Relaxed surfaces of Cs2SnI2Cl2 (I4/mmm)

Miller indices refer to the conventional cell with roughly a = 5.5 Å, c = 18.8 Å. A slab's termination, or an adsorbate's site, needn't be the most stable one. Unless it was free, the lattice is the bulk crystal's, which may come from another functional.

A (001) slab (4 Cl, 4 Cs, 4 I and 2 Sn atoms), relaxed in r2SCAN+rVV10:
14
Lattice="5.5554 0 0 0 5.5554 0 0 0 32.1029" pbc="T T F"
I 0 0 8.177
Cs 2.778 2.778 8.927
Sn 0 0 11.317
Cl 2.778 0 11.32
Cl 0 2.778 11.32
Cs 2.778 2.778 13.786
I 0 0 14.501
I 2.778 2.778 17.602
Cs 0 0 18.317
Cl 2.778 0 20.783
Cl 0 2.778 20.783
Sn 2.778 2.778 20.786
Cs 0 0 23.176
I 2.778 2.778 23.926

A (110) slab (8 Cl, 8 Cs, 8 I and 4 Sn atoms), relaxed in r2SCAN+rVV10:
28
Lattice="7.8566 0 0 -3.9283 9.4015 0 0 0 32.0931" pbc="T T F"
Cl 2.38 0 8.499
Sn 0.207 0 9.776
I 0.075 3.128 10.219
I 4.003 6.273 10.219
Cs 3.961 2.512 10.32
Cs 0.033 6.889 10.32
Cl 1.616 0 11.918
Cl 5.74 0 12.169
Sn 3.895 0 14.018
Cs -0.041 2.4 14.065
I 3.906 3.165 14.138
I -0.023 6.237 14.138
Cs 3.887 7.001 14.065
Cl 5.72 0 15.869
Cl 1.792 0 16.224
Cs 3.887 2.4 18.028
I -0.023 3.165 17.955
I 3.906 6.237 17.955
Cs -0.041 7.001 18.028
Sn 7.824 0 18.075
Cl 1.812 0 19.924
Cl 5.544 0 20.175
Cs 0.033 2.512 21.773
Cs 3.961 6.889 21.773
I 4.003 3.128 21.874
I 0.075 6.273 21.874
Sn 4.136 0 22.317
Cl 6.309 0 23.594

A (112) slab (8 Cl, 8 Cs, 8 I and 4 Sn atoms), relaxed in r2SCAN+rVV10:
28
Lattice="7.8566 0 0 0 10.1891 0 0 0 30.8784" pbc="T T F"
Cl 2.409 0.57 8.458
I 0.069 7.296 8.83
Cs 3.942 7.773 9.209
Sn 0.21 0.094 9.627
Cs 3.938 2.21 11.132
I 0.058 2.88 11.284
Cl 1.624 9.491 11.625
Cl 5.722 9.396 11.837
I 3.911 5.738 12.466
Cs 7.823 6.434 12.657
Sn 3.897 8.714 13.581
Cs 7.819 0.71 14.502
I 3.913 1.386 14.898
Cl 5.733 7.991 15.269
Cl 1.804 7.844 15.609
I 7.842 4.26 15.98
Cs 3.89 4.936 16.376
Sn 7.825 7.12 17.297
Cs 3.895 9.401 18.221
I 7.839 10.097 18.413
Cl 1.794 6.439 19.042
Cl 5.552 6.344 19.253
I 3.987 2.766 19.594
Cs 0.01 3.435 19.747
Sn 4.138 5.552 21.251
Cs 0.014 8.062 21.669
I 3.997 8.539 22.048
Cl 6.338 5.076 22.42

A (116) slab (20 Cl, 20 Cs, 20 I and 10 Sn atoms), relaxed in r2SCAN+rVV10:
70
Lattice="15.0755 0 0 0 15.7131 0 0 0 28.671" pbc="T T F"
Sn 0.4 0.157 8.214
I 9.889 11.796 8.204
I 9.875 3.976 8.29
Cs 10.474 7.914 8.831
Cl 13.997 13.999 8.91
Cs 10.486 15.708 8.908
Cl 13.828 1.803 9.147
Cl 13.374 9.739 9.433
Cl 13.299 5.965 9.534
Cs 1.305 11.43 10.22
Cs 1.218 4.293 10.36
Sn 12.103 11.752 10.371
Sn 11.973 4.042 10.508
I 6.969 0.008 10.63
I 1.95 0.085 10.617
I 7.009 7.895 10.708
I 1.928 7.856 10.83
Cs 7.382 3.919 11.297
Cs 7.478 11.831 11.259
Cl 10.62 10.104 11.728
Cl 10.478 5.764 11.841
Cl 10.485 13.844 11.868
Cl 10.331 1.847 11.968
Cs 13.477 0.019 12.574
Cs 13.56 7.918 12.55
I 3.909 11.842 13
I 3.853 3.856 13.055
Sn 8.968 7.93 13.075
I 13.973 11.847 13.064
Sn 8.925 15.674 13.092
I 13.866 3.944 13.242
Cs 4.407 0.003 13.688
Cs 4.261 7.834 13.691
Cl 7.528 6.099 14.208
Cl 7.398 1.964 14.335
Cl 7.398 9.821 14.335
Cl 7.269 13.543 14.463
Cs 10.39 3.926 14.982
Cs 10.535 11.808 14.98
I 0.93 15.698 15.429
I 10.943 0.072 15.616
Sn 5.872 3.968 15.579
I 0.824 7.794 15.607
Sn 5.829 11.711 15.596
I 10.888 7.799 15.671
Cs 1.32 3.91 16.097
Cs 1.237 11.723 16.121
Cl 4.466 2.081 16.703
Cl 4.312 5.798 16.803
Cl 4.319 13.877 16.83
Cl 4.177 9.537 16.943
Cs 7.415 0.009 17.374
Cs 7.319 7.811 17.412
I 12.868 11.786 17.841
I 7.828 3.921 18.041
I 7.788 11.746 17.963
I 12.847 3.844 18.054
Sn 2.824 15.599 18.163
Sn 2.694 7.889 18.3
Cs 13.578 15.348 18.311
Cs 13.491 8.212 18.451
Cl 1.498 13.677 19.137
Cl 1.423 9.902 19.238
Cl 0.969 2.125 19.524
Cs 4.311 3.934 19.763
Cl 0.8 5.643 19.761
Cs 4.323 11.727 19.84
I 4.922 15.665 20.381
Sn 14.397 3.772 20.457
I 4.907 7.846 20.467
